Relaxed crystal structures

Cs2NaFeF6 (R-3m), relaxed in PBE:
{"group": "R-3m", "cell": {"a": 6.379, "c": 31.105}, "sites": [["Cs", "6c", 0, 0, 0.1281], ["Cs", "6c", 0, 0, 0.2822], ["Na", "6c", 0, 0, 0.4036], ["Fe", "3a", 0, 0, 0], ["Fe", "3b", 0, 0, 0.5], ["F", "18h", 0.1427, 0.8573, 0.4619], ["F", "18h", 0.1475, 0.8525, 0.0362]]}

LiFeCrF6 (P42nm), relaxed in PBE:
{"group": "P4_2nm", "cell": {"a": 4.705, "c": 9.34}, "sites": [["Li", "2a", 0, 0, 0], ["Cr", "2a", 0, 0, 0.3377], ["Fe", "2a", 0, 0, 0.6733], ["F", "4c", 0.3079, 0.3079, 0.9932], ["F", "4c", 0.2919, 0.2919, 0.3403], ["F", "4c", 0.3054, 0.3054, 0.6809]]}

LiCuFeF6 (P42nm), relaxed in PBE:
{"group": "P4_2nm", "cell": {"a": 4.678, "c": 9.429}, "sites": [["Li", "2a", 0, 0, 0], ["Fe", "2a", 0, 0, 0.3392], ["Cu", "2a", 0, 0, 0.6733], ["F", "4c", 0.3044, 0.3044, -0.0056], ["F", "4c", 0.2906, 0.2906, 0.3373], ["F", "4c", 0.297, 0.297, 0.6825]]}

Mn2FeF6 (P-31m), relaxed in PBE:
{"group": "P-31m", "cell": {"a": 5.44, "c": 4.494}, "sites": [["Fe", "1a", 0, 0, 0], ["Mn", "2d", "1/3", "2/3", 0.5], ["F", "6k", 0.3298, 0, 0.2533]]}

ZnMnFeF6 (C2/m), relaxed in PBE:
{"group": "C2/m", "cell": {"a": 9.463, "b": 6.831, "c": 7.572, "beta": 110.51}, "sites": [["Fe", "2a", 0, 0, 0], ["Fe", "2c", 0, 0, 0.5], ["Zn", "4i", 0.334, 0, 0.3344], ["Mn", "4i", 0.3305, 0, 0.8335], ["F", "4i", 0.0945, 0, 0.8002], ["F", "4i", 0.7676, 0, 0.4681], ["F", "4i", 0.436, 0, 0.1368], ["F", "4h", 0, 0.3005, 0.5], ["F", "8j", 0.3264, 0.3073, 0.8311]]}

MnFeF6 (P21/c), relaxed in PBE:
{"group": "P2_1/n", "cell": {"a": 5.271, "b": 5.439, "c": 7.512, "beta": 89.57}, "sites": [["Mn", "2b", 0.5, 0, 0], ["Fe", "2c", 0, 0.5, 0], ["F", "4e", 0.0905, 0.4873, 0.2582], ["F", "4e", 0.7108, 0.2819, 0.0455], ["F", "4e", 0.2171, 0.2125, 0.9554]]}
